Relaxed surfaces of SnSi23 (Pm-3n)

Miller indices refer to the conventional cell with roughly a = 10.2 Å. A slab's termination, or an adsorbate's site, needn't be the most stable one. Unless it was free, the lattice is the bulk crystal's, which may come from another functional.

A (111) slab (184 Si and 8 Sn atoms), relaxed in r2SCAN:
192
Lattice="14.4264 0 0 0 24.9873 0 0 0 26.6383" pbc="T T F"
Si 0.009 24.917 6.991
Si 7.213 12.556 7.097
Sn 14.414 16.636 7.1
Si 0.712 1.918 7.978
Si 1.391 23.319 7.972
Si 12.358 24.519 7.96
Si 8.59 10.963 8.085
Si 5.143 12.157 8.086
Si 7.897 14.554 8.075
Si 4.709 2.777 8.42
Si 9.692 2.664 8.504
Si 7.282 7.092 8.494
Si 2.241 15.262 8.534
Si 12.08 15.419 8.543
Si 0.079 19.258 8.504
Si 12.491 5.256 8.849
Si 5.584 24.009 8.812
Si 3.629 8.198 8.891
Si 12.763 11.613 8.95
Si 5.188 17.786 8.937
Si 10.849 20.57 8.888
Si 11.629 1.499 9.042
Si 2.784 1.631 9.048
Si 0.109 21.621 8.993
Si 13.427 3.079 9.095
Si 4.282 14.096 9.097
Si 10.014 14.281 9.092
Si 12.27 22.454 9.105
Si 3.24 24.263 9.093
Si 6.105 1.183 9.217
Si 10.339 4.705 9.225
Si 5.203 6.62 9.25
Si 7.28 9.324 9.156
Si 5.017 10.095 9.207
Si 10.427 11.908 9.217
Si 6.131 15.638 9.211
Si 13.331 13.71 9.443
Si 3.096 17.196 9.44
Si 12.396 19.054 9.413
Sn 0.005 24.911 9.697
Sn 7.212 12.565 9.81
Si 5.024 4.432 10.045
Si 8.063 2.113 10.074
Si 8.556 5.943 10.074
Si 0.853 14.63 10.304
Si 12.229 16.928 10.315
Si 1.318 18.409 10.294
Si 0.012 8.346 10.657
Si 7.204 20.808 10.659
Si 7.22 4.166 10.809
Si 12.955 6.522 10.773
Si 2.327 7.975 10.821
Si 9.515 20.412 10.809
Si 6.382 23.004 10.773
Si 13.603 10.538 10.852
Si 5.714 19.007 10.856
Si 14.418 16.658 11.048
Si 2.685 23.43 11.247
Si 11.779 23.379 11.247
Si 11.333 0.727 11.282
Si 2.228 2.285 11.28
Si 14.415 3.069 11.255
Si 0.882 21.874 11.27
Si 8.096 9.46 11.4
Si 4.557 10.971 11.369
Si 9.89 11.022 11.369
Si 4.103 13.31 11.384
Si 9.427 14.807 11.383
Si 7.168 15.578 11.362
Si 9.08 1.043 11.927
Si 3.608 4.094 11.921
Si 8.977 7.333 11.952
Si 14.416 5.241 12.14
Si 1.881 13.561 12.114
Si 10.776 16.588 12.113
Si 1.744 19.847 12.086
Si 2.23 6.022 12.197
Si 11.332 7.572 12.199
Si 2.678 9.858 12.235
Si 11.771 9.909 12.22
Si 7.169 17.75 12.246
Si 9.898 22.324 12.154
Si 4.564 22.373 12.168
Si 8.106 23.878 12.18
Si 0.88 11.408 12.29
Si 9.412 18.522 12.269
Si 4.105 20.052 12.268
Si 2.246 0.316 12.609
Si 13.021 1.746 12.612
Si 13.612 22.855 12.617
Si 6.384 10.415 12.768
Si 9.435 12.857 12.775
Si 5.795 14.276 12.771
Si 7.222 4.146 13.142
Sn 0 8.329 13.319
Sn 7.213 20.823 13.319
Si 0.01 24.967 13.281
Si 14.417 16.678 13.357
Si 7.204 12.513 13.496
Si 8.631 2.382 13.867
Si 4.991 3.801 13.863
Si 8.043 6.243 13.871
Si 1.406 14.912 14.026
Si 12.18 16.342 14.029
Si 0.814 18.79 14.021
Si 13.546 5.251 14.348
Si 2.655 6.75 14.418
Si 11.748 6.8 14.403
Si 3.095 9.087 14.439
Si 12.196 10.636 14.441
Si 10.321 21.594 14.37
Si 5.014 23.124 14.37
Si 7.257 23.896 14.393
Si 3.65 0.071 14.525
Si 12.546 3.097 14.525
Si 0.01 11.417 14.499
Si 6.321 17.767 14.458
Si 4.529 19.321 14.485
Si 9.862 19.272 14.47
Si 12.683 21.799 14.552
Si 5.449 9.326 14.686
Si 10.818 12.564 14.717
Si 5.346 15.615 14.711
Si 6.33 7.198 15.238
Si 7.258 1.08 15.277
Si 5 1.851 15.255
Si 10.324 3.349 15.254
Si 4.536 5.636 15.269
Si 9.869 5.687 15.269
Si 0.012 13.589 15.384
Si 12.198 14.373 15.358
Si 3.094 15.931 15.356
Si 11.741 18.215 15.391
Si 2.647 18.267 15.391
Si 13.544 19.771 15.368
Si 0.009 0 15.59
Si 0.823 6.12 15.786
Si 12.099 8.683 15.817
Si 7.206 12.492 15.829
Si 4.912 21.233 15.829
Si 8.713 22.638 15.783
Si 1.471 10.137 15.865
Si 8.044 18.642 15.865
Si 14.415 8.312 15.981
Si 7.222 20.838 15.979
Si 13.574 2.028 16.334
Si 13.109 23.236 16.344
Si 2.197 24.718 16.323
Si 5.87 10.716 16.564
Si 9.402 12.226 16.593
Si 6.364 14.545 16.565
Sn 7.215 4.093 16.828
Sn 14.421 16.734 16.941
Si 1.096 2.948 17.195
Si 2.03 22.592 17.226
Si 11.331 24.449 17.198
Si 8.296 1.02 17.428
Si 3.999 4.75 17.422
Si 9.409 6.563 17.431
Si 9.223 10.039 17.389
Si 4.087 11.953 17.413
Si 8.321 15.475 17.421
Si 4.412 2.378 17.546
Si 10.144 2.562 17.541
Si 7.146 7.334 17.483
Si 0.999 13.579 17.543
Si 11.186 17.382 17.545
Si 2.156 19.192 17.534
Si 11.643 15.027 17.59
Si 2.798 15.16 17.596
Si 14.317 20.024 17.645
Si 1.663 5.045 17.688
Si 10.798 8.46 17.748
Si 9.238 23.86 17.701
Si 1.935 11.402 17.789
Si 8.843 17.636 17.826
Si 3.577 21.076 17.75
Si 2.347 1.239 18.096
Si 12.186 1.396 18.104
Si 7.145 9.566 18.144
Si 4.735 13.994 18.135
Si 14.348 22.387 18.134
Si 9.717 13.881 18.218
Si 6.529 2.105 18.563
Si 9.283 4.501 18.552
Si 5.837 5.695 18.553
Si 13.715 14.74 18.66
Si 2.069 17.127 18.678
Si 13.035 18.326 18.666
Sn 0.012 0.022 19.538
Si 7.214 4.102 19.541
Si 14.417 16.728 19.648

A (111) slab with Si2 beyond the crystal's formula (186 Si and 8 Sn atoms), relaxed in r2SCAN:
194
Lattice="14.4264 0 0 0 24.9873 0 0 0 28.3137" pbc="T T F"
Sn 8.154 4.758 7.64
Si 14.377 0.026 7.921
Si 7.252 12.46 7.889
Si 5.597 4.514 8.345
Si 8.653 10.869 8.844
Si 0.624 2.049 8.854
Si 5.177 12.035 8.855
Si 7.951 14.439 8.891
Si 1.32 23.419 8.916
Si 12.305 24.625 8.901
Si 2.489 15.15 9.339
Si 11.936 15.283 9.282
Si 0.068 19.556 9.288
Si 4.66 2.711 9.425
Si 9.527 2.839 9.364
Si 7.412 6.865 9.362
Si 3.572 8.137 9.591
Si 12.44 5.328 9.749
Si 5.122 6.418 9.663
Si 12.813 11.521 9.668
Si 5.288 17.752 9.695
Si 10.805 20.657 9.686
Si 5.487 24.051 9.819
Si 11.512 1.615 9.906
Si 7.381 9.192 9.875
Si 4.426 14.005 9.925
Si 2.634 1.69 9.994
Si 13.344 3.154 10.043
Si 5.075 9.951 9.964
Si 10.482 11.799 9.997
Si 10.024 14.148 9.96
Si 6.225 15.585 9.987
Si 0.029 21.773 9.993
Si 12.19 22.553 10.03
Si 6.155 1.142 10.149
Si 13.327 13.685 10.087
Si 3.135 17.189 10.078
Si 12.423 19.125 10.099
Si 3.146 24.344 10.061
Si 10.357 4.759 10.321
Sn 14.374 0.057 10.624
Sn 7.248 12.426 10.593
Si 0.869 14.61 10.926
Si 12.253 16.939 10.906
Si 1.344 18.438 10.902
Si 8.046 2.152 11.027
Si 5.067 4.448 11.004
Si 8.547 5.942 11.169
Si 0.023 8.338 11.498
Si 7.226 20.802 11.498
Si 2.343 7.938 11.599
Si 13.607 10.525 11.633
Si 5.74 18.989 11.636
Si 12.947 6.542 11.681
Si 0.024 16.662 11.661
Si 9.545 20.457 11.65
Si 6.381 22.979 11.686
Si 7.208 4.169 11.828
Si 4.578 10.9 12.1
Si 9.92 10.967 12.149
Si 7.215 15.558 12.149
Si 11.293 0.815 12.184
Si 2.176 2.307 12.248
Si 14.358 3.085 12.202
Si 8.124 9.412 12.153
Si 4.138 13.234 12.164
Si 9.458 14.782 12.196
Si 0.857 21.932 12.235
Si 2.649 23.488 12.22
Si 11.755 23.463 12.183
Si 3.561 4.124 12.828
Si 1.882 13.543 12.785
Si 10.837 16.604 12.778
Si 1.764 19.817 12.791
Si 9.054 1.071 12.862
Si 8.975 7.375 12.954
Si 2.69 9.838 12.982
Si 11.798 9.893 13.045
Si 0.901 11.393 13.037
Si 7.209 17.732 13.016
Si 9.448 18.52 13.047
Si 4.118 20.048 13.049
Si 14.38 5.26 13.062
Si 2.194 6.042 13.056
Si 11.339 7.571 13.118
Si 4.542 22.384 13.054
Si 9.883 22.351 13.054
Si 8.082 23.897 13.089
Si 6.407 10.38 13.472
Si 9.473 12.815 13.546
Si 5.819 14.247 13.515
Si 2.195 0.347 13.616
Si 12.978 1.775 13.591
Si 13.576 22.906 13.591
Si 0.039 16.643 13.992
Si 7.198 4.178 14.134
Sn 0 8.329 14.157
Si 7.228 12.48 14.179
Sn 7.213 20.823 14.157
Si 14.388 0.015 14.322
Si 1.448 14.883 14.723
Si 12.231 16.311 14.698
Si 0.851 18.739 14.722
Si 8.607 2.411 14.798
Si 4.953 3.843 14.768
Si 8.019 6.278 14.842
Si 3.088 9.087 15.196
Si 6.345 17.749 15.225
Si 13.526 5.265 15.277
Si 2.628 6.766 15.269
Si 11.737 6.82 15.331
Si 12.233 10.616 15.258
Si 0.046 11.398 15.251
Si 4.543 19.295 15.26
Si 9.885 19.261 15.259
Si 10.309 21.597 15.264
Si 4.978 23.125 15.266
Si 7.217 23.913 15.297
Si 5.452 9.283 15.36
Si 3.589 0.054 15.536
Si 12.545 3.115 15.529
Si 10.865 12.534 15.486
Si 5.373 15.587 15.452
Si 12.663 21.829 15.523
Si 4.969 1.876 16.118
Si 10.289 3.424 16.15
Si 0.068 13.573 16.112
Si 12.251 14.352 16.065
Si 3.133 15.843 16.13
Si 2.671 18.182 16.13
Si 11.778 18.157 16.093
Si 13.569 19.714 16.079
Si 7.211 1.1 16.165
Si 4.506 5.691 16.165
Si 9.849 5.758 16.214
Si 6.303 7.247 16.161
Si 7.219 12.489 16.486
Si 1.479 10.116 16.633
Si 8.045 18.666 16.627
Si 0.82 6.133 16.68
Si 12.083 8.72 16.715
Si 4.882 21.188 16.664
Si 8.686 22.657 16.678
Si 14.403 24.983 16.653
Si 14.403 8.32 16.816
Si 7.2 20.843 16.816
Si 5.879 10.716 17.145
Si 9.359 12.21 17.31
Si 6.38 14.506 17.287
Si 13.558 2.048 17.387
Si 13.083 23.207 17.412
Si 2.174 24.707 17.408
Sn 7.179 4.232 17.721
Sn 0.053 16.601 17.69
Si 4.069 11.899 17.993
Si 1.1 2.974 18.226
Si 8.271 15.516 18.165
Si 2.003 22.521 18.215
Si 11.291 24.457 18.236
Si 8.201 1.073 18.327
Si 3.944 4.859 18.316
Si 9.351 6.707 18.35
Si 1.083 13.504 18.271
Si 11.793 14.968 18.32
Si 11.28 17.302 18.253
Si 2.236 19.092 18.284
Si 14.397 19.873 18.32
Si 4.403 2.511 18.353
Si 10 2.654 18.388
Si 7.045 7.466 18.438
Si 2.914 15.044 18.408
Si 8.94 17.594 18.494
Si 1.614 5.137 18.646
Si 1.986 11.33 18.564
Si 3.621 20.988 18.627
Si 9.138 23.894 18.618
Si 10.854 8.521 18.723
Si 9.304 10.24 18.651
Si 4.899 13.82 18.949
Si 9.766 13.947 18.889
Si 2.49 1.375 19.032
Si 11.938 1.508 18.974
Si 7.015 9.793 18.952
Si 14.358 22.09 19.026
Si 6.476 2.219 19.423
Si 2.122 17.02 19.413
Si 13.107 18.227 19.398
Si 9.249 4.623 19.459
Si 5.774 5.789 19.47
Si 13.803 14.609 19.46
Si 8.829 12.144 19.969
Si 7.174 4.199 20.425
Si 0.05 16.633 20.393
Sn 6.272 11.9 20.674

A (111) slab with Si23 beyond the crystal's formula (92 Si and 3 Sn atoms), relaxed in r2SCAN:
95
Lattice="14.4264 0 0 7.2132 12.4937 0 0 0 26.6383" pbc="T T F"
Si 0 0 7.096
Si 12.349 0.382 8.059
Si 1.37 1.608 8.059
Si 7.921 10.503 8.059
Si 14.479 5.438 8.502
Si 11.896 9.73 8.502
Si 16.904 9.82 8.502
Si 5.537 0.964 8.88
Si 10.823 4.313 8.88
Si 5.28 7.216 8.88
Si 3.201 0.69 9.199
Si 12.228 2.427 9.199
Si 14.481 3.213 9.155
Si 6.21 9.376 9.199
Si 9.968 10.84 9.155
Si 18.83 10.935 9.155
Si 12.394 5.889 9.251
Si 17.556 7.789 9.251
Si 13.329 11.309 9.251
Sn 0 0 9.795
Si 15.766 6.561 10.085
Si 12.226 8.053 10.085
Si 15.288 10.373 10.085
Si 7.213 4.165 10.663
Si 6.375 1.975 10.814
Si 9.529 4.533 10.814
Si 5.736 5.986 10.814
Si 14.426 8.329 10.827
Si 2.666 1.514 11.364
Si 11.782 1.552 11.364
Si 15.301 3.066 11.397
Si 7.191 9.427 11.364
Si 9.431 10.203 11.397
Si 18.547 11.718 11.397
Si 16.191 5.174 11.96
Si 10.812 8.378 11.96
Si 16.276 11.435 11.96
Si 8.094 1.097 12.221
Si 4.558 2.605 12.207
Si 9.891 2.644 12.207
Si 4.116 4.935 12.221
Si 9.429 6.461 12.221
Si 7.191 7.244 12.207
Si 13.603 2.094 12.76
Si 20.238 10.733 12.76
Si 9.439 12.16 12.76
Si 14.426 8.329 13.156
Sn 7.213 4.165 13.319
Si 0 0 13.483
Si 15.25 6.235 13.878
Si 12.201 8.663 13.878
Si 15.828 10.09 13.878
Si 7.236 1.085 14.431
Si 4.997 1.868 14.417
Si 10.31 3.394 14.417
Si 4.535 5.685 14.431
Si 9.869 5.724 14.431
Si 6.332 7.232 14.417
Si 12.661 3.155 14.679
Si 19.79 9.388 14.679
Si 10.828 12.445 14.679
Si 13.552 5.264 15.242
Si 17.519 9.104 15.242
Si 12.209 10.619 15.242
Si 11.76 6.815 15.274
Si 17.071 6.777 15.274
Si 14.448 11.396 15.274
Si 0 0 15.811
Si 8.691 2.343 15.825
Si 4.897 3.796 15.825
Si 8.052 6.355 15.825
Si 7.213 4.165 15.976
Si 2.201 0.276 16.553
Si 13.087 1.768 16.553
Si 6.352 10.45 16.553
Sn 14.426 8.329 16.844
Si 11.297 0.54 17.388
Si 2.032 2.44 17.388
Si 16.625 5.902 17.44
Si 11.225 7.639 17.44
Si 8.311 9.514 17.388
Si 15.429 11.446 17.44
Si 14.372 5.116 17.483
Si 17.236 9.888 17.483
Si 11.671 9.983 17.483
Si 9.147 1.113 17.758
Si 3.604 4.016 17.758
Si 8.889 7.365 17.758
Si 14.374 2.891 18.136
Si 19.162 11.003 18.136
Si 9.743 11.093 18.136
Si 13.056 6.721 18.579
Si 16.504 7.947 18.579
Si 13.719 10.32 18.579
Si 14.426 8.329 19.542

A (100) slab (46 Si and 2 Sn atoms), relaxed in r2SCAN with the first 18 atoms held:
48
Lattice="10.201 0 0 0 10.201 0 0 0 23.2864" pbc="T T F"
Si 0 5.101 9.69
Si 5.101 3.906 10.287
Si 5.101 6.295 10.287
Si 1.867 1.867 10.373
Si 8.334 1.867 10.373
Si 1.867 8.334 10.373
Si 8.334 8.334 10.373
Si 0 3.147 11.046
Si 0 7.054 11.046
Sn 0 0 12.241
Si 3.147 1.195 12.241
Si 7.054 1.195 12.241
Si 5.101 2.55 12.241
Si 5.101 7.651 12.241
Si 3.147 9.006 12.241
Si 7.054 9.006 12.241
Si 0 3.147 13.435
Si 0 7.054 13.435
Sn 6.692 5.59 6.393
Si 6.237 8.209 7.122
Si 2.596 10.183 7.114
Si 6.233 1.991 7.158
Si 7.249 0.018 7.575
Si 3.995 8.48 7.626
Si 4.034 1.656 7.653
Si 1.855 5.082 8.167
Si 8.257 5.098 8.384
Si 6.972 3.241 9.006
Si 6.939 6.956 9.043
Si 9.032 0 9.096
Si 3.166 3.334 9.055
Si 3.151 6.834 9.064
Si 1.227 10.198 9.053
Si 1.969 1.997 14.121
Si 8.235 1.989 14.124
Si 1.969 8.204 14.121
Si 8.237 8.213 14.123
Si 5.098 3.875 14.26
Si 5.097 6.324 14.259
Si 0.008 5.1 14.687
Si 1.111 0 14.869
Si 9.09 0.001 14.895
Si 2.218 5.096 15.438
Si 7.997 5.096 15.433
Si 3.317 3.139 15.619
Si 6.886 3.148 15.607
Si 6.889 7.046 15.6
Si 3.315 7.055 15.616

A (210) slab (138 Si and 6 Sn atoms), relaxed in r2SCAN with the first 63 atoms held:
144
Lattice="10.201 0 0 0 22.8102 0 0 0 29.0338" pbc="T T F"
Si 1.867 2.057 11.401
Si 8.334 2.057 11.401
Si 3.906 9.998 11.702
Si 6.295 9.998 11.702
Si 3.233 12.24 12.012
Si 6.968 12.24 12.012
Si 5.101 13.686 12.041
Sn 0 4.562 12.236
Si 5.101 18.249 12.431
Si 3.233 19.694 12.46
Si 6.968 19.694 12.46
Si 3.906 21.937 12.77
Si 6.295 21.937 12.77
Si 1.867 7.067 13.071
Si 8.334 7.067 13.071
Si 3.147 5.096 13.304
Si 7.054 5.096 13.304
Si 0 13.686 13.376
Si 0 17.909 13.449
Si 1.195 1.747 13.643
Si 9.006 1.747 13.643
Si 3.233 8.9 13.682
Si 6.968 8.9 13.682
Si 1.953 12.474 13.983
Si 8.248 12.474 13.983
Si 5.101 14.754 14.178
Si 1.867 19.083 14.293
Si 8.334 19.083 14.293
Si 2.55 0 14.517
Si 7.651 0 14.517
Si 5.101 5.703 14.517
Si 0 7.038 14.516
Sn 5.101 11.405 14.517
Si 0 15.772 14.517
Si 5.101 17.108 14.517
Si 1.867 3.727 14.741
Si 8.334 3.727 14.741
Si 5.101 8.056 14.856
Si 1.953 10.337 15.051
Si 8.248 10.337 15.051
Si 3.233 13.91 15.352
Si 6.968 13.91 15.352
Si 1.195 21.063 15.39
Si 9.006 21.063 15.39
Si 0 4.901 15.585
Si 0 9.124 15.657
Si 3.147 17.714 15.729
Si 7.054 17.714 15.729
Si 1.867 15.743 15.963
Si 8.334 15.743 15.963
Si 3.906 0.874 16.264
Si 6.295 0.874 16.264
Si 3.233 3.116 16.574
Si 6.968 3.116 16.574
Si 5.101 4.562 16.603
Sn 0 18.248 16.798
Si 5.101 9.124 16.993
Si 3.233 10.57 17.022
Si 6.968 10.57 17.022
Si 3.906 12.813 17.332
Si 6.295 12.813 17.332
Si 1.867 20.753 17.633
Si 8.334 20.753 17.633
Sn 0 14.994 7.023
Si 3.95 19.324 7.231
Si 6.251 19.324 7.231
Si 3.276 21.466 7.649
Si 6.925 21.466 7.649
Si 5.101 0.037 7.777
Si 1.847 16.243 8.409
Si 8.354 16.243 8.409
Si 0 0.07 8.66
Si 3.164 18.048 9.03
Si 7.037 18.048 9.03
Si 3.036 14.475 9.15
Si 7.165 14.475 9.15
Si 0 4.213 9.207
Sn 5.101 20.583 9.464
Si 1.813 21.677 9.473
Si 8.388 21.677 9.473
Si 1.123 10.735 9.615
Si 9.078 10.735 9.615
Si 5.101 1.25 9.787
Si 5.101 3.59 9.803
Si 2.617 9.09 9.919
Si 7.584 9.09 9.919
Si 0 16.099 9.935
Si 0 2.017 9.978
Si 5.101 14.952 10.066
Si 1.72 5.305 10.205
Si 8.481 5.305 10.205
Si 1.856 12.839 10.216
Si 8.345 12.839 10.216
Si 5.101 17.294 10.225
Si 1.936 19.477 10.473
Si 8.265 19.477 10.473
Si 3.212 0.245 10.813
Si 6.989 0.245 10.813
Si 1.202 7.472 10.84
Si 8.999 7.472 10.84
Si 0 14.013 11.027
Si 0 18.232 11.072
Si 3.296 3.949 11.225
Si 6.905 3.949 11.225
Si 3.295 18.865 17.81
Si 6.906 18.865 17.81
Si 0 4.561 17.928
Si 0 8.813 17.99
Si 1.204 15.348 18.195
Si 8.997 15.348 18.195
Si 3.209 22.572 18.227
Si 6.992 22.572 18.227
Si 1.939 3.34 18.547
Si 8.262 3.34 18.547
Si 5.101 5.599 18.772
Si 1.887 9.925 18.831
Si 8.314 9.925 18.831
Si 1.721 17.513 18.834
Si 8.48 17.513 18.834
Si 0 6.677 18.999
Si 5.101 7.963 19.086
Si 2.596 13.708 19.094
Si 7.605 13.708 19.094
Si 0 20.802 19.053
Si 5.101 19.262 19.217
Si 1.124 12.041 19.341
Si 9.077 12.041 19.341
Si 5.101 21.605 19.275
Si 1.822 1.157 19.565
Si 8.379 1.157 19.565
Sn 5.101 2.256 19.551
Si 0 18.607 19.828
Si 3.174 4.813 19.922
Si 7.027 4.813 19.922
Si 2.056 6.817 20.043
Si 8.145 6.817 20.043
Si 3.202 8.697 20.302
Si 6.999 8.697 20.302
Si 0 22.762 20.35
Si 5.101 0.03 21.288
Si 3.277 1.421 21.39
Si 6.924 1.421 21.39
Si 3.948 3.582 21.758
Si 6.253 3.582 21.758

A (211) slab (138 Si and 6 Sn atoms), relaxed in r2SCAN with the first 48 atoms held:
144
Lattice="14.4264 0 0 0 17.6687 0 0 0 26.286" pbc="T T F"
Si 11.356 4.762 11.305
Si 3.07 13.597 11.305
Si 9.017 4.417 11.549
Si 5.41 13.252 11.549
Si 7.213 1.078 11.623
Si 6.369 7.707 11.615
Si 7.213 9.912 11.623
Si 8.058 16.541 11.615
Si 2.641 6.968 12.032
Si 11.786 6.968 12.032
Si 2.641 15.802 12.032
Si 11.786 15.802 12.032
Si 13.046 3.383 12.28
Si 1.381 12.217 12.28
Si 4.988 1.127 12.412
Si 9.439 9.962 12.412
Si 8.058 6.328 12.59
Si 0.845 8.396 12.589
Si 6.369 15.162 12.59
Si 13.582 17.231 12.589
Si 2.225 4.762 12.768
Si 12.201 13.597 12.768
Si 8.594 2.507 12.9
Si 5.833 11.341 12.9
Si 4.572 7.756 13.147
Si 9.854 7.756 13.147
Si 4.572 16.591 13.147
Si 9.854 16.591 13.147
Si 12.623 1.472 13.631
Si 0 4.811 13.557
Si 13.582 7.017 13.565
Si 1.803 10.307 13.631
Si 0 13.646 13.557
Si 0.845 15.851 13.565
Si 10.283 1.127 13.875
Si 4.143 9.962 13.875
Si 4.988 2.507 14.363
Si 9.439 11.341 14.363
Sn 7.213 0 14.672
Si 7.213 3.234 14.672
Si 3.607 4.417 14.672
Si 7.213 5.6 14.672
Sn 7.213 8.834 14.672
Si 7.213 12.069 14.672
Si 10.82 13.252 14.672
Si 7.213 14.434 14.672
Si 4.988 6.328 14.981
Si 9.439 15.162 14.981
Si 12.769 1.382 7.063
Si 1.657 10.217 7.063
Si 0.745 4.734 7.619
Si 14.406 6.898 7.619
Si 13.682 13.568 7.619
Si 0.02 15.732 7.619
Si 10.552 1.644 7.673
Si 3.874 10.479 7.673
Si 9.84 3.665 8.289
Si 4.586 12.499 8.289
Si 13.485 3.281 8.393
Si 6.359 5.442 8.376
Si 12.232 7.046 8.39
Si 0.942 12.115 8.393
Si 8.067 14.276 8.376
Si 2.194 15.881 8.39
Si 4.916 1.595 8.45
Si 4.75 3.879 8.518
Si 9.51 10.43 8.45
Si 9.677 12.713 8.518
Si 8.798 0.573 8.558
Si 5.628 9.408 8.558
Si 1.417 8.461 8.679
Si 13.009 17.296 8.679
Si 2.673 4.803 8.949
Si 11.72 4.821 8.948
Si 11.753 13.637 8.949
Si 2.707 13.656 8.948
Si 7.057 1.874 9.4
Si 7.369 10.708 9.4
Si 7.904 4.075 9.462
Si 5.414 7.275 9.492
Si 6.523 12.91 9.462
Si 9.012 16.109 9.492
Si 3.055 7.008 9.689
Si 11.371 15.843 9.689
Sn 14.233 5.853 10.064
Sn 0.193 14.687 10.064
Si 12.215 8.471 10.272
Si 2.211 17.305 10.272
Si 14.392 0.301 10.505
Si 3.652 1.532 10.475
Si 14.39 2.63 10.494
Si 0.034 9.136 10.505
Si 10.775 10.366 10.475
Si 0.036 11.465 10.494
Si 2.192 3.386 10.808
Si 12.234 12.22 10.808
Si 10.309 7.758 15.495
Si 4.118 16.592 15.495
Si 14.349 3.982 15.73
Si 12.638 7.348 15.714
Si 0.077 12.816 15.73
Si 1.788 16.182 15.714
Si 13.54 1.778 15.78
Si 0.886 10.613 15.78
Si 9.957 1.102 16.212
Si 4.47 9.936 16.212
Si 4.387 1.162 16.292
Si 10.04 9.997 16.292
Si 8.633 6.317 16.436
Si 5.793 15.151 16.436
Si 2.131 3.972 16.465
Si 12.295 12.806 16.465
Si 0.761 0.377 16.732
Si 8.183 2.578 16.712
Si 13.666 9.211 16.732
Si 6.243 11.413 16.712
Si 4.89 7.716 16.866
Si 9.537 16.55 16.866
Si 13.084 5.442 17.095
Si 1.342 14.276 17.095
Si 6.482 1.108 17.312
Si 7.944 9.943 17.312
Si 11.857 1.761 17.442
Si 11.284 4.012 17.417
Si 7.154 7.836 17.404
Si 2.569 10.595 17.442
Si 3.142 12.846 17.417
Si 7.272 16.671 17.404
Si 2.461 1.886 17.631
Si 11.965 10.72 17.631
Si 9.139 4.458 17.748
Si 5.288 13.293 17.748
Si 1.822 5.769 17.97
Si 12.605 14.603 17.97
Si 0.629 8.016 18.306
Si 13.798 16.851 18.306
Si 3.175 7.502 18.459
Si 11.251 16.336 18.459
Sn 0.401 3.194 19.059
Sn 14.025 12.028 19.059
Si 14.186 5.95 19.192
Si 0.241 14.785 19.192
Si 12.249 0.527 19.499
Si 2.178 9.362 19.499

A (111) slab (92 Si and 4 Sn atoms), relaxed in r2SCAN with the first 39 atoms held:
96
Lattice="14.4264 0 0 7.2132 12.4937 0 0 0 26.6383" pbc="T T F"
Si 2.641 1.525 11.453
Si 11.786 1.525 11.453
Si 13.582 3.057 11.502
Si 7.213 9.444 11.453
Si 19.414 10.233 11.502
Si 10.283 11.697 11.502
Si 12.623 5.206 11.847
Si 18.033 8.329 11.847
Si 12.623 11.453 11.847
Si 6.369 1.107 12.192
Si 4.572 2.64 12.241
Si 9.854 2.64 12.241
Si 10.283 4.962 12.192
Si 4.988 6.425 12.192
Si 7.213 7.214 12.241
Si 15.271 2.082 12.881
Si 8.594 10.721 12.881
Si 19.414 12.184 12.881
Si 14.426 8.329 13.03
Sn 7.213 4.165 13.319
Si 0 0 13.609
Si 13.582 6.247 13.757
Si 16.652 8.639 13.757
Si 13.046 10.102 13.757
Si 7.213 1.115 14.397
Si 9.439 1.904 14.446
Si 4.143 3.367 14.446
Si 4.572 5.689 14.397
Si 9.854 5.689 14.397
Si 8.058 7.222 14.446
Si 10.82 0 14.792
Si 1.803 3.123 14.792
Si 9.017 9.37 14.792
Si 15.271 5.272 15.137
Si 11.356 9.126 15.137
Si 16.652 10.589 15.137
Si 11.786 6.804 15.186
Si 17.067 6.804 15.186
Si 14.426 11.379 15.186
Si 0 0 7.146
Sn 14.426 8.329 7.095
Si 2.069 0.395 8.127
Si 13.05 1.594 8.127
Si 6.521 10.504 8.127
Si 14.367 5.534 8.347
Si 16.877 9.675 8.347
Si 12.035 9.778 8.347
Si 8.919 0.936 8.917
Si 3.564 4.301 8.917
Si 9.156 7.256 8.917
Si 14.338 3.247 9.177
Si 18.872 10.794 9.177
Si 10.07 10.947 9.177
Si 11.233 0.659 9.284
Si 2.167 2.436 9.284
Si 16.444 5.87 9.277
Si 11.289 7.812 9.277
Si 8.239 9.399 9.284
Si 15.547 11.305 9.277
Sn 0 0 9.862
Si 13.094 6.558 10.014
Si 16.626 8.061 10.014
Si 13.559 10.369 10.014
Si 7.213 4.165 10.648
Si 14.426 8.329 10.732
Si 8.077 1.998 10.813
Si 4.905 4.5 10.813
Si 8.658 5.996 10.813
Si 5.765 2.328 15.832
Si 9.528 3.829 15.832
Si 6.347 6.337 15.832
Si 0 0 15.936
Si 7.213 4.165 15.985
Si 12.221 0.277 16.674
Si 1.342 1.771 16.674
Si 8.076 10.445 16.674
Sn 14.426 8.329 16.763
Si 3.154 0.531 17.44
Si 12.39 2.466 17.44
Si 14.465 5.132 17.395
Si 12.224 5.93 17.359
Si 17.605 7.621 17.359
Si 6.096 9.497 17.44
Si 11.638 9.894 17.395
Si 17.176 9.962 17.395
Si 13.45 11.436 17.359
Si 5.319 1.089 17.754
Si 10.823 4.062 17.754
Si 5.497 7.342 17.754
Si 14.464 2.954 18.194
Si 9.753 10.985 18.194
Si 19.063 11.049 18.194
Si 15.786 6.713 18.506
Si 12.347 7.959 18.506
Si 15.146 10.315 18.506
Si 14.426 8.329 19.461
